Relaxed point defects in Sc2O3 (R-3c)

Each is one defect in a periodic cell, named by the atoms that it adds and removes. Nearby atoms may have rearranged, and its site needn't be the most stable one. Unless it was free, the lattice is the bulk crystal's, which may come from another functional.

One interstitial K atom (KO48Sc32, net moment 1 μB), relaxed in r2SCAN with the lattice free:
81
Lattice="5.3429 9.2542 0 5.3429 -9.2542 0 0 6.1695 -9.6691" pbc="T T T"
K 5.353 12.344 -9.528
Sc 5.353 0.005 -9.312
Sc 2.667 4.644 -9.303
Sc 8.023 4.614 -9.303
Sc 5.371 9.267 -9.303
O 3.712 3.042 -8.473
O 6.13 4.465 -8.495
O 8.888 6.32 -8.473
O 3.485 6.357 -8.495
O 6.446 7.702 -8.495
O 3.461 9.163 -8.473
O 6.43 -1.52 -8.421
O 3.494 -0.165 -8.421
O 6.136 1.701 -8.421
O 8.878 3.254 -8.059
O 1.062 4.583 -8.059
O 6.121 10.687 -8.059
Sc 5.353 6.175 -7.685
Sc 5.387 -3.062 -7.477
Sc 2.68 1.51 -7.477
Sc 7.993 1.568 -7.477
Sc 5.326 3.072 -6.93
Sc 2.68 7.75 -6.93
Sc 8.054 7.703 -6.93
Sc 5.353 12.344 -6.76
O 4.46 4.78 -6.16
O 7.008 6.099 -6.16
O 4.592 7.646 -6.16
O 4.554 -1.687 -5.995
O 7.218 0.159 -5.995
O 4.287 1.544 -5.994
O 1.879 2.891 -5.916
O 7.111 2.922 -5.906
O 9.934 4.808 -5.916
O 1.658 6.279 -5.906
O 7.292 9.323 -5.906
O 4.247 10.826 -5.916
Sc 5.353 0.005 -5.105
Sc 2.659 4.622 -5.141
Sc 8.045 4.617 -5.141
Sc 5.356 9.285 -5.141
Sc 5.353 6.175 -4.895
Sc 5.359 -3.064 -4.464
Sc 2.693 1.535 -4.464
Sc 8.008 1.545 -4.464
O 6.435 -4.617 -3.588
O 3.478 -3.239 -3.633
O 6.12 -1.373 -3.564
O 3.776 0.031 -3.564
O 9.101 0.004 -3.633
O 0.81 1.38 -3.588
O 6.164 1.358 -3.564
O 3.481 3.252 -3.633
O 8.816 3.253 -3.588
O 6.354 4.708 -3.568
O 3.583 6.041 -3.568
O 6.123 7.775 -3.568
Sc 5.353 -6.164 -2.712
Sc 2.741 -1.535 -2.722
Sc 7.993 -1.487 -2.722
Sc 5.326 3.037 -2.722
Sc 5.353 6.175 -2.361
Sc 5.353 0.005 -2.05
Sc 2.626 4.595 -2.08
Sc 8.085 4.603 -2.08
Sc 5.348 9.326 -2.08
O 4.532 4.443 -1.362
O 7.264 6.33 -1.362
O 4.264 7.752 -1.362
O 4.584 -4.78 -1.199
O 7.248 -2.941 -1.163
O 4.288 -1.541 -1.185
O 1.854 -0.162 -1.163
O 7.225 -0.144 -1.185
O 4.547 1.701 -1.185
O 9.882 1.732 -1.199
O 1.594 3.065 -1.199
O 6.958 3.12 -1.163
Sc 5.351 -3.078 -0.295
Sc 2.684 1.549 -0.295
Sc 8.025 1.545 -0.295
